Relaxed surfaces of EuAl3 (P63/mmc)

Miller indices refer to the conventional cell with roughly a = 5.7 Å, c = 18.0 Å. A slab's termination, or an adsorbate's site, needn't be the most stable one. Unless it was free, the lattice is the bulk crystal's, which may come from another functional.

A (0001) slab (36 Al and 12 Eu atoms, net moment 28.8 μB), relaxed in r2SCAN:
48
Lattice="5.6298 0 0 0 9.7512 0 0 0 33.4215" pbc="T T F"
Al 0 9.733 7.96
Eu 2.815 1.577 8.342
Eu 0 6.545 8.402
Al 0 1.666 10.037
Al 1.404 4.073 10.044
Al 4.225 4.073 10.044
Al 2.815 6.495 10.081
Al 1.429 8.92 10.08
Al 4.201 8.92 10.08
Al 0 3.245 12.222
Eu 0 6.497 12.227
Al 2.815 8.124 12.243
Al 0 0.022 12.282
Eu 2.815 1.627 12.252
Al 2.815 4.861 12.273
Al 0 1.656 14.441
Al 1.387 4.042 14.438
Al 4.243 4.042 14.438
Al 2.815 6.524 14.446
Al 1.434 8.933 14.446
Al 4.196 8.933 14.446
Eu 2.815 1.63 16.079
Eu 0 6.496 16.057
Al 0 0 16.72
Al 2.815 4.876 16.702
Eu 0 3.245 17.342
Eu 2.815 8.13 17.365
Al 1.428 0.834 18.983
Al 4.202 0.834 18.983
Al 2.815 3.22 18.98
Al 1.381 5.694 18.976
Al 4.249 5.694 18.976
Al 0 8.102 18.976
Al 0 0.014 21.149
Al 2.815 4.854 21.139
Al 2.815 1.631 21.199
Eu 0 3.249 21.169
Al 0 6.502 21.178
Eu 2.815 8.129 21.195
Al 1.386 5.707 23.342
Al 4.244 5.707 23.342
Al 0 8.132 23.341
Al 1.41 0.802 23.377
Al 4.219 0.802 23.377
Al 2.815 3.21 23.384
Eu 2.815 8.082 25.019
Eu 0 3.298 25.079
Al 2.815 4.894 25.461

A (0001) slab (18 Al and 6 Eu atoms, net moment 14.2 μB), relaxed in r2SCAN with the first 12 atoms held:
24
Lattice="5.6298 0 0 -2.8149 4.8756 0 0 0 32.7594" pbc="T T F"
Al 0 0 12.22
Eu 2.815 1.625 12.22
Al 0 3.25 12.22
Al 0 1.647 14.418
Al -1.388 4.052 14.418
Al 1.388 4.052 14.418
Eu 2.815 1.625 16.049
Al 0 0 16.711
Eu 0 3.25 17.373
Al 1.427 0.824 19.003
Al 4.203 0.824 19.003
Al 2.815 3.228 19.003
Al 0 0 7.92
Eu 2.815 1.625 8.214
Al 0 1.654 10.022
Al -1.382 4.048 10.022
Al 1.382 4.048 10.022
Al 0 0 21.173
Al 2.815 1.625 21.214
Eu 0 3.25 21.205
Al 1.412 0.815 23.397
Al 4.218 0.815 23.397
Al 2.815 3.245 23.397
Eu 0 3.25 24.981

A (10-10) slab (54 Al and 18 Eu atoms, net moment 43.7 μB), relaxed in r2SCAN:
72
Lattice="5.6298 0 0 0 17.9615 0 0 0 28.5057" pbc="T T F"
Eu 0 9.597 7.579
Eu 0 17.345 7.579
Al 2.815 11.404 7.726
Al 2.815 15.538 7.726
Al 0 4.49 7.847
Eu 0 13.471 7.799
Al 1.354 2.28 8.629
Al 4.276 2.28 8.629
Al 1.354 6.701 8.629
Al 4.276 6.701 8.629
Al 2.815 4.49 9.086
Al 2.815 8.983 9.325
Al 2.815 17.959 9.325
Al 2.815 13.471 9.452
Al 1.378 11.235 10.129
Al 4.252 11.235 10.129
Al 1.378 15.707 10.129
Al 4.252 15.707 10.129
Eu 0 0.661 11.013
Al 2.815 2.352 11.026
Al 2.815 6.629 11.026
Eu 0 8.32 11.013
Al 0 13.471 10.976
Eu 0 4.49 11.12
Eu 2.815 9.635 12.637
Al 0 11.25 12.563
Eu 2.815 13.471 12.64
Al 0 15.692 12.563
Eu 2.815 17.308 12.637
Al 2.815 4.49 12.691
Al 1.42 2.296 13.455
Al 4.21 2.296 13.455
Al 1.42 6.685 13.455
Al 4.21 6.685 13.455
Al 0 13.471 14.187
Al 0 0 14.253
Al 0 4.49 14.319
Al 0 8.981 14.253
Al 1.42 11.277 15.051
Al 4.21 11.277 15.051
Al 1.42 15.665 15.051
Al 4.21 15.665 15.051
Al 2.815 13.471 15.815
Eu 2.815 0.654 15.869
Al 0 2.27 15.943
Eu 2.815 4.49 15.866
Al 0 6.711 15.943
Eu 2.815 8.327 15.869
Eu 0 13.471 17.386
Al 0 4.49 17.53
Eu 0 9.642 17.493
Al 2.815 11.333 17.48
Al 2.815 15.609 17.48
Eu 0 17.3 17.493
Al 1.378 2.254 18.377
Al 4.252 2.254 18.377
Al 1.378 6.727 18.377
Al 4.252 6.727 18.377
Al 2.815 4.49 19.053
Al 2.815 0.002 19.181
Al 2.815 8.979 19.181
Al 2.815 13.471 19.42
Al 1.354 11.261 19.877
Al 4.276 11.261 19.877
Al 1.354 15.681 19.877
Al 4.276 15.681 19.877
Eu 0 4.49 20.706
Al 0 13.471 20.658
Al 2.815 2.423 20.779
Al 2.815 6.557 20.779
Eu 0 0.617 20.927
Eu 0 8.364 20.927

A (11-24) slab (90 Al and 30 Eu atoms, net moment 71.8 μB), relaxed in r2SCAN:
120
Lattice="9.7512 0 0 0 21.1989 0 0 0 27.4356" pbc="T T F"
Al 3.351 4.136 8.012
Al 6.401 14.735 8.012
Eu 8.045 5.546 8.373
Eu 1.706 16.146 8.373
Al 9.656 0.824 8.932
Al 5.639 3.238 8.934
Al 0.898 3.344 8.902
Al 0.095 11.423 8.932
Al 4.112 13.838 8.934
Al 8.853 13.943 8.902
Al 6.626 0.694 8.958
Eu 3.279 0.85 8.965
Al 4.792 6.147 8.955
Al 4.081 8.862 9.025
Al 8.898 8.884 8.996
Al 3.125 11.294 8.958
Eu 6.472 11.45 8.965
Al 4.959 16.747 8.955
Al 0.853 19.484 8.996
Al 5.67 19.462 9.025
Eu 1.631 6.702 9.159
Eu 8.12 17.302 9.159
Al 6.5 8.092 9.99
Al 3.251 18.692 9.99
Al 8.088 2.683 10.105
Al 1.663 13.282 10.105
Eu 3.219 4.039 11.12
Eu 6.532 14.638 11.12
Al 9.725 4.627 11.239
Al 0.027 15.227 11.239
Al 0.815 1.902 11.333
Al 5.71 1.907 11.31
Al 4.005 7.31 11.34
Al 8.913 7.319 11.262
Al 4.041 12.506 11.31
Al 8.936 12.502 11.333
Al 0.839 17.918 11.262
Al 5.746 17.91 11.34
Eu 1.581 9.942 11.436
Al 4.881 9.906 11.361
Al 8.084 9.894 11.356
Al 1.667 20.493 11.356
Al 4.87 20.505 11.361
Eu 8.17 20.542 11.436
Eu 6.483 5.175 11.584
Eu 3.268 15.774 11.584
Al 3.238 1.152 12.54
Al 1.602 6.582 12.494
Al 6.513 11.752 12.54
Al 8.149 17.181 12.494
Eu 8.139 2.573 13.395
Eu 1.613 13.172 13.395
Al 0.852 0.442 13.735
Al 5.717 0.421 13.73
Al 4.876 3.124 13.718
Al 4.035 5.826 13.705
Al 8.899 5.806 13.701
Al 3.237 8.424 13.718
Eu 6.467 8.424 13.718
Al 9.68 8.424 13.718
Al 4.035 11.021 13.73
Al 8.899 11.041 13.735
Al 4.876 13.723 13.718
Al 0.852 16.405 13.701
Al 5.717 16.426 13.705
Al 0.071 19.023 13.718
Eu 3.284 19.023 13.718
Al 6.515 19.023 13.718
Eu 1.613 3.675 14.04
Eu 8.139 14.275 14.04
Al 6.513 5.095 14.895
Al 1.602 10.266 14.941
Al 3.238 15.695 14.895
Al 8.149 20.865 14.941
Eu 3.268 1.073 15.852
Eu 6.483 11.672 15.852
Eu 1.581 6.905 16
Eu 8.17 17.504 16
Al 4.041 4.341 16.126
Al 8.936 4.345 16.103
Al 4.881 6.941 16.075
Al 8.084 6.953 16.08
Al 4.005 9.537 16.096
Al 0.815 14.945 16.103
Al 5.71 14.94 16.126
Al 4.87 17.541 16.075
Al 1.667 17.553 16.08
Al 5.746 20.136 16.096
Al 0.027 1.62 16.197
Al 8.913 9.528 16.173
Al 9.725 12.22 16.197
Al 0.839 20.128 16.173
Eu 6.532 2.209 16.316
Eu 3.219 12.808 16.316
Al 1.663 3.565 17.33
Al 8.088 14.164 17.33
Al 6.5 8.755 17.445
Al 3.251 19.354 17.445
Eu 1.631 10.145 18.277
Eu 8.12 20.744 18.277
Al 4.081 7.985 18.411
Al 8.898 7.963 18.44
Al 0.853 18.562 18.44
Al 5.67 18.584 18.411
Al 4.959 0.101 18.48
Al 8.853 2.904 18.533
Al 4.112 3.009 18.501
Al 0.095 5.424 18.504
Eu 6.472 5.397 18.471
Al 3.125 5.554 18.478
Al 4.792 10.7 18.48
Al 0.898 13.503 18.533
Al 5.639 13.609 18.501
Eu 3.279 15.997 18.471
Al 9.656 16.023 18.504
Al 6.626 16.153 18.478
Eu 1.706 0.701 19.063
Eu 8.045 11.301 19.063
Al 6.401 2.112 19.424
Al 3.351 12.711 19.424

A (10-12) slab (54 Al and 18 Eu atoms, net moment 43 μB), relaxed in r2SCAN:
72
Lattice="5.6298 0 0 0 20.4377 0 0 0 28.3146" pbc="T T F"
Al 0 3.876 7.789
Eu 0 18.393 8.048
Al 0 1.276 8.183
Al 1.447 6.019 8.174
Al 4.182 6.019 8.174
Eu 2.815 9.164 8.555
Eu 2.815 3.086 9.178
Al 0 13.346 9.232
Al 0 10.739 9.485
Al 1.429 15.637 9.536
Al 4.201 15.637 9.536
Al 0 7.84 9.715
Al 2.815 18.033 9.871
Al 1.423 0.064 10.159
Al 4.206 0.064 10.159
Al 0 5.044 10.308
Al 0 2.338 10.64
Eu 2.815 12.697 10.601
Eu 2.815 6.561 11.011
Eu 0 17.917 11.548
Al 1.436 9.531 11.566
Al 4.194 9.531 11.566
Al 0 14.595 11.664
Al 2.815 1.576 12.013
Al 0 11.878 11.964
Al 1.39 3.914 12.385
Al 4.239 3.914 12.385
Al 2.815 19.327 12.38
Eu 2.815 15.964 12.49
Eu 0 6.948 13.012
Al 2.815 11.073 13.397
Eu 0 0.83 13.514
Al 2.815 8.39 13.755
Al 1.416 13.37 13.8
Al 4.214 13.37 13.8
Al 2.815 5.566 14.157
Al 0 15.785 14.157
Al 1.416 18.201 14.514
Al 4.214 18.201 14.514
Al 2.815 2.743 14.559
Eu 0 10.303 14.8
Al 2.815 0.06 14.918
Eu 0 4.184 15.302
Eu 2.815 15.607 15.825
Al 1.39 7.218 15.93
Al 4.239 7.218 15.93
Al 2.815 12.243 15.935
Al 2.815 9.556 16.301
Al 0 19.693 16.35
Al 1.436 1.602 16.749
Al 4.194 1.602 16.749
Al 0 16.976 16.651
Eu 0 13.654 16.767
Eu 2.815 4.572 17.303
Al 0 8.795 17.675
Eu 2.815 18.873 17.713
Al 0 6.089 18.007
Al 1.423 11.069 18.156
Al 4.206 11.069 18.156
Al 2.815 13.538 18.444
Al 0 3.293 18.599
Al 0 0.394 18.83
Al 1.429 15.933 18.779
Al 4.201 15.933 18.779
Eu 2.815 8.046 19.137
Al 0 18.225 19.083
Eu 2.815 1.969 19.759
Al 1.447 5.113 20.14
Al 4.182 5.113 20.14
Al 0 9.857 20.132
Eu 0 13.177 20.266
Al 0 7.256 20.525

A (10-11) slab (54 Al and 18 Eu atoms, net moment 43.4 μB), relaxed in r2SCAN with the first 24 atoms held:
72
Lattice="5.6298 0 0 2.8149 18.6114 0 0 0 29.0109" pbc="T T F"
Al 2.815 2.205 12.435
Al 4.242 18.485 12.633
Al 7.018 18.485 12.633
Al 2.815 16.057 12.827
Al 4.242 13.629 13.022
Al 7.018 13.629 13.022
Al 5.63 11.298 13.22
Al 1.427 4.116 13.785
Al 4.203 4.116 13.785
Eu 2.815 7.177 13.785
Al 5.63 1.779 14.004
Al 5.63 8.757 14.191
Eu 5.63 16.27 14.569
Eu 2.815 10.872 14.788
Al 2.815 17.838 15.018
Al 5.63 6.113 15.18
Al 5.63 12.999 15.342
Eu 2.815 1.353 15.572
Eu 2.815 14.567 15.791
Al 5.63 3.468 16.169
Al 5.63 10.446 16.356
Eu 2.815 5.048 16.575
Al 1.427 8.109 16.576
Al 4.203 8.109 16.576
Al 5.631 3.403 7.786
Al 1.379 1.055 7.94
Al 4.251 1.056 7.942
Al 5.63 17.299 8.219
Al 4.238 14.839 8.391
Al 7.023 14.839 8.392
Al 2.816 12.558 8.576
Eu 5.631 8.447 8.876
Al 2.814 3.093 8.974
Al 1.35 5.349 9.126
Al 4.278 5.349 9.124
Al 2.817 10.121 9.493
Eu 2.815 17.486 9.756
Eu 5.631 12.259 10.12
Al 2.815 0.53 10.311
Al 2.814 7.414 10.367
Al 2.816 14.32 10.677
Eu 5.63 2.592 10.945
Eu 5.63 15.855 11.171
Al 2.814 4.691 11.423
Al 2.817 11.752 11.646
Eu 5.629 6.341 11.843
Al 4.257 9.388 11.788
Al 7.004 9.388 11.787
Al 5.631 0.936 17.182
Al 4.205 17.195 17.372
Al 7.053 17.196 17.37
Al 5.629 14.794 17.58
Al 4.214 12.363 17.775
Al 7.045 12.361 17.775
Al 2.815 10.035 17.925
Eu 5.63 5.862 18.448
Al 1.378 2.881 18.578
Al 4.251 2.88 18.578
Al 2.813 0.536 18.69
Al 2.815 7.464 18.841
Eu 2.814 15.003 19.326
Eu 5.63 9.558 19.425
Al 5.628 16.644 19.774
Al 2.815 4.899 19.97
Al 2.815 11.685 20.1
Eu 5.628 0.125 20.259
Eu 5.629 13.32 20.59
Al 2.813 2.14 20.868
Al 2.815 9.186 21.007
Al 1.367 6.992 21.137
Al 4.263 6.993 21.136
Eu 5.629 3.87 21.457

A (20-21) slab (90 Al and 30 Eu atoms, net moment 72.2 μB), relaxed in r2SCAN with the first 48 atoms held:
120
Lattice="5.6298 0 0 2.8149 36.2523 0 0 0 28.8583" pbc="T T F"
Eu 5.63 17.58 12.159
Al 2.815 30.491 12.271
Al 1.427 1.071 12.367
Al 4.203 1.071 12.367
Al 2.815 19.193 12.4
Eu 2.815 8.462 12.561
Eu 5.63 21.374 12.674
Al 5.63 10.081 12.759
Al 4.242 28.203 12.792
Al 7.018 28.203 12.792
Al 2.815 34.941 12.875
Al 1.427 5.427 12.958
Al 4.203 5.427 12.958
Al 2.815 23.548 12.991
Eu 2.815 12.256 13.076
Eu 5.63 25.167 13.188
Al 5.63 14.436 13.35
Al 4.242 32.558 13.383
Al 7.018 32.558 13.383
Al 5.63 3.138 13.479
Eu 2.815 16.049 13.591
Al 5.63 30.273 13.881
Al 5.63 7.588 14.083
Al 2.815 21.155 14.284
Eu 5.63 35.378 14.574
Al 5.63 12.037 14.687
Al 5.63 0.739 14.816
Al 4.203 18.869 14.783
Al 7.056 18.869 14.783
Eu 2.815 26.261 14.977
Eu 2.815 2.92 15.089
Al 1.427 9.749 15.207
Al 4.203 9.749 15.207
Al 5.63 27.879 15.174
Al 5.63 16.487 15.291
Al 5.63 5.094 15.407
Al 4.203 23.225 15.374
Al 7.056 23.225 15.374
Eu 2.815 30.054 15.492
Eu 2.815 6.713 15.604
Al 1.427 14.104 15.798
Al 4.203 14.104 15.798
Al 5.63 32.235 15.766
Al 5.63 20.936 15.894
Eu 2.815 33.848 16.007
Al 2.815 11.819 16.297
Al 5.63 25.386 16.498
Al 5.63 2.701 16.7
Eu 5.63 8.995 7.576
Al 2.814 10.781 7.941
Al 1.367 5.939 8.297
Al 4.263 5.937 8.296
Eu 5.629 12.868 8.289
Al 2.813 14.94 8.507
Eu 5.629 16.75 8.593
Al 2.815 3.778 8.725
Al 2.816 8.163 9.175
Al 5.628 21.805 9.485
Eu 2.816 35.998 9.697
Al 2.813 12.649 9.909
Al 2.817 1.42 9.953
Al 4.271 19.501 10.004
Al 6.99 19.502 10.002
Eu 5.628 26.912 10.003
Eu 5.63 3.616 10.327
Al 1.378 10.352 10.303
Al 4.25 10.353 10.304
Al 2.816 17.128 10.394
Al 2.813 28.638 10.366
Al 2.815 5.775 10.629
Al 4.272 23.889 10.61
Al 6.988 23.889 10.609
Eu 5.63 30.699 10.723
Eu 5.63 7.411 10.814
Al 2.817 21.629 10.783
Al 1.38 14.787 10.911
Al 4.249 14.788 10.911
Al 2.818 32.84 10.925
Eu 5.631 34.506 11.166
Al 5.63 12.467 11.434
Al 2.814 26.082 11.624
Al 2.814 3.353 11.87
Eu 2.815 16.906 16.905
Al 5.63 18.498 17.186
Al 1.379 0.376 17.255
Al 4.252 0.376 17.255
Eu 5.628 7.807 17.398
Al 5.629 29.797 17.411
Eu 2.813 20.62 17.456
Al 4.168 27.547 17.549
Al 7.092 27.547 17.549
Al 2.813 9.476 17.618
Eu 5.63 11.632 17.819
Al 5.629 22.839 17.784
Al 5.63 34.288 17.768
Al 1.38 4.801 17.858
Al 4.254 4.802 17.858
Al 2.819 2.498 18.24
Al 2.814 13.756 18.183
Eu 2.815 24.521 18.16
Al 4.168 31.925 18.153
Al 7.09 31.924 18.155
Eu 5.629 15.478 18.52
Al 2.815 29.625 18.683
Al 2.815 6.928 18.968
Al 5.628 20.542 19.02
Al 4.211 18.295 19.521
Al 7.048 18.296 19.521
Eu 2.816 34.668 19.576
Al 2.816 0.219 19.659
Al 2.812 11.387 19.832
Eu 5.633 2.282 19.862
Al 1.351 9.127 19.978
Al 4.276 9.126 19.981
Al 2.814 15.854 20.016
Al 2.818 4.314 20.222
Eu 5.632 6.09 20.614
Al 1.381 13.545 20.602
Al 4.248 13.542 20.6
Al 5.631 11.235 21.05

A (11-23) slab (90 Al and 30 Eu atoms, net moment 72.6 μB), relaxed in r2SCAN with the first 45 atoms held:
120
Lattice="9.7512 0 0 4.8756 19.8476 0 0 0 28.8744" pbc="T T F"
Eu 8.126 3.935 12.245
Al 4.052 7.216 12.211
Al 8.928 7.2 12.246
Al 12.979 17.132 12.228
Al 4.876 4.534 12.527
Al 0.824 1.869 12.808
Al 5.699 1.852 12.842
Eu 1.625 5.133 12.808
Al 11.398 11.784 12.825
Al 4.876 19.12 13.163
Eu 8.126 19.12 13.163
Al 11.376 19.12 13.163
Al 6.523 6.609 13.502
Eu 6.501 13.26 13.519
Al 5.699 16.525 13.519
Al 10.575 16.541 13.485
Al 9.751 13.859 13.8
Al 8.104 1.262 14.099
Al 4.052 11.194 14.081
Al 8.928 11.177 14.116
Eu 13.002 14.458 14.082
Al 4.876 8.598 14.437
Al 8.126 8.598 14.437
Eu 11.376 8.598 14.437
Eu 3.25 2.737 14.792
Al 4.052 6.002 14.793
Al 8.928 6.018 14.759
Al 8.104 15.934 14.776
Al 9.751 3.336 15.074
Al 0.824 0.655 15.39
Al 5.699 0.671 15.355
Eu 6.501 3.936 15.356
Al 6.523 10.587 15.372
Al 6.501 17.923 15.711
Al 9.751 17.923 15.711
Eu 13.002 17.923 15.711
Al 1.647 5.411 16.05
Al 5.699 15.343 16.032
Eu 11.376 12.062 16.066
Al 10.575 15.327 16.067
Al 4.876 12.661 16.348
Al 3.228 0.064 16.646
Al 8.928 9.996 16.629
Eu 8.126 13.261 16.629
Al 4.052 9.98 16.663
Al 5.712 3.916 7.799
Al 11.282 14.17 8.023
Al 6.679 1.469 8.14
Eu 3.31 1.555 8.127
Al 9.678 1.556 8.232
Eu 6.571 15.614 8.218
Al 5.726 18.936 8.411
Al 10.506 18.947 8.482
Al 9.811 16.25 8.739
Eu 12.971 16.856 8.862
Al 8.111 3.634 8.995
Al 8.989 13.406 9.035
Al 3.983 13.505 8.99
Al 4.987 11.01 9.314
Al 8.017 10.873 9.359
Eu 11.361 11.032 9.354
Eu 3.251 5.216 9.544
Al 8.102 18.311 9.578
Al 4.051 8.515 9.734
Al 8.992 8.464 9.728
Eu 6.526 6.347 10.032
Al 9.701 5.773 10.05
Al 5.709 2.988 10.306
Al 0.812 3.094 10.261
Al 6.543 12.99 10.261
Al 1.586 0.455 10.603
Al 4.868 0.424 10.666
Eu 8.125 0.422 10.779
Al 11.408 7.847 10.821
Al 5.699 17.7 10.898
Al 10.59 17.704 10.967
Eu 11.406 14.454 11.116
Al 4.892 15.058 11.179
Al 3.232 2.458 11.515
Eu 8.125 15.627 11.477
Al 4.066 12.375 11.564
Al 8.926 12.357 11.55
Al 3.22 9.785 11.918
Al 9.772 9.783 11.915
Eu 6.477 9.817 11.968
Eu 6.477 7.377 16.907
Al 3.217 7.423 16.967
Al 9.789 7.42 16.954
Eu 8.11 1.615 17.339
Al 4.066 4.835 17.312
Al 8.929 4.854 17.319
Al 12.973 14.679 17.322
Al 4.885 2.149 17.673
Eu 1.664 2.744 17.745
Al 5.662 19.283 17.938
Al 10.609 19.324 17.899
Al 11.406 9.379 18.074
Eu 8.235 16.663 18.279
Al 4.787 16.669 18.391
Al 11.575 16.68 18.447
Al 6.537 4.233 18.604
Al 5.778 14.178 18.625
Al 10.547 14.18 18.564
Eu 6.526 10.838 18.726
Al 9.706 11.414 18.879
Al 8.982 8.724 19.137
Al 4.055 8.72 19.154
Al 13.021 18.842 19.299
Eu 3.208 12.064 19.37
Eu 1.612 6.178 19.519
Al 8.015 6.32 19.524
Al 4.978 6.202 19.571
Al 8.241 13.503 19.673
Al 9.006 3.791 19.815
Al 3.99 3.7 19.882
Eu 3.224 0.393 19.954
Al 9.759 1.093 20.061
Al 10.627 18.251 20.343
Eu 6.588 1.618 20.645
Al 1.551 3.041 20.872
